Relaxed point defects in Cu5Ta4O12 (C2/m)

Each is one defect in a periodic cell, named by the atoms that it adds and removes. Nearby atoms may have rearranged, and its site needn't be the most stable one. Unless it was free, the lattice is the bulk crystal's, which may come from another functional.

One O vacancy (Cu15O35Ta12, net moment 0.7 μB), relaxed in r2SCAN:
62
Lattice="-4.7794 4.2986 6.7483 -4.8885 -4.2986 -6.8738 0.0545 -8.5972 6.8111" pbc="T T T"
O -3.662 -4.303 -3.859
Ta -4.796 -6.01 -3.488
Ta -4.839 -2.581 -3.442
O -6.145 -4.289 -3.023
O -3.907 -5.754 -1.74
O -3.922 -2.858 -1.729
Ta -2.498 -4.309 -1.632
Cu -7.011 -4.31 -1.389
Cu -4.915 -8.596 -0.068
Cu -4.869 -11.55 -0.035
Cu -4.617 -5.549 0.032
O -8.03 -4.333 0.126
Cu -4.631 -3.041 0.053
O -3.041 0.048 0.253
Cu -2.65 -4.286 0.921
Cu -7.605 0.009 1.26
O -5.74 -11.507 1.626
O -5.715 -5.682 1.602
O -5.756 -2.884 1.609
O -0.92 -1.368 1.696
Ta -7.183 -4.305 1.792
Ta -2.371 -8.593 1.95
Ta -2.402 0.011 2.04
O -8.345 -5.667 2.626
O -8.371 -2.946 2.577
O -3.541 -9.956 2.674
O -3.524 -7.217 2.688
O -3.58 -1.375 2.689
O -3.57 1.385 2.741
O -3.522 -4.285 2.961
Ta -4.781 -5.985 3.359
Ta -4.892 -2.544 3.413
O -6.071 -4.277 3.752
O -6.083 -9.965 4.045
O -6.074 -7.211 4.028
O -1.247 -5.664 4.095
O -1.243 -2.872 4.112
O -6.092 -1.366 4.184
O -6.107 1.37 4.213
Ta -7.235 -8.588 4.722
Ta -2.419 -4.25 4.714
O -8.768 -7.195 5.061
O -3.937 -5.665 5.122
O -3.932 -2.886 5.117
O -3.925 2.917 5.14
Cu -6.901 -4.288 5.405
Cu -2.056 -8.573 5.496
O -6.607 -8.575 6.514
O -1.841 -4.285 6.541
Cu -5.145 -0.042 6.665
Cu -4.798 -8.549 6.788
Cu -4.784 -5.641 6.796
Cu -4.835 -2.842 6.763
Cu -4.853 2.884 6.772
O -7.877 -4.3 6.949
Cu -2.735 -4.309 8.124
O -5.649 -2.916 8.447
O -5.661 -5.71 8.455
O -3.511 -4.298 9.805
Ta -4.726 -2.555 10.171
Ta -4.841 -6.057 10.267
O -6.028 -4.304 10.58
